Computed properties of BeAu2Br4 (I-42m)

BeAu2Br4 was derived from BeCu2Br4 (I-42m; itself a constructed crystal) by replacing Cu by Au.

Method
r2SCAN: meta-GGA DFT (our DFT code), gave the structure
HSE06: hybrid DFT (VASP), relaxed for itself
PBEsol: plane-wave DFT (our DFT code), relaxed for itself

Computing times, on virtual CPUs of a shared AMD EPYC server
Method | k-points | One run
r2SCAN (our DFT code) | 5×5×5 | 40 s on 1 CPU
PBEsol (our DFT code) | 5×5×5 | 25 s on 1 CPU
SCAN+rVV10 (VASP) | 5×5×5 | not given
rSCAN (VASP) | 5×5×5 | not given
HSE06 (VASP) | 3×3×3 | not given
One run is the wall time to compute the 7-atom cell from scratch, at fixed geometry with those k-points, plus any analysis of its bands, orbitals and charges, which differs between methods. Semilocal runs correct the energies, forces and stresses of HSE06 (VASP) for a coarse k-mesh, and a single run's time leaves them out.

A machine-learned potential finds that this structure, once disturbed, distorts and gains at least 107 meV per atom. The formation energy's elemental references include the Br2 molecule. The HSE06 k-mesh is coarse, which can put its gap about 0.05 eV off.

Structure
The crystal is tetragonal (I-42m). Its primitive cell in JSON:
{"lattice_angstrom": [[-3.0613, 3.0613, 5.3222], [3.0613, -3.0613, 5.3222], [3.0613, 3.0613, -5.3222]], "species": ["Be", "Au", "Au", "Br", "Br", "Br", "Br"], "fractional": [[0.0, 0.0, 0.0], [0.25, 0.75, 0.5], [0.75, 0.25, 0.5], [0.8869, 0.3236, 0.0], [0.6764, 0.6764, 0.5633], [0.3236, 0.8869, 0.0], [0.1131, 0.1131, 0.4367]]}

Properties
Property | r2SCAN | HSE06 | PBEsol
Band gap (eV) | 1.39 | 2.29 | 0.96
Formation energy (eV/atom) | −0.505 | −0.506 | −0.422
Volume per atom (Å³) | 28.50 | 29.30 | 27.46
Harmonic-mean electron mass (m_e) | 0.257 | 0.267 | 0.213

In r2SCAN the gap is direct; the valence edge is mainly Br p and Au d; the conduction edge is mainly Au s. The hybrid M06-SX in the program VASP has no result, as it relaxes the crystal to another structure.

Stability
At 0 K, r2SCAN finds it unstable, with imaginary vibration at the zone centre (down to 33i cm⁻¹).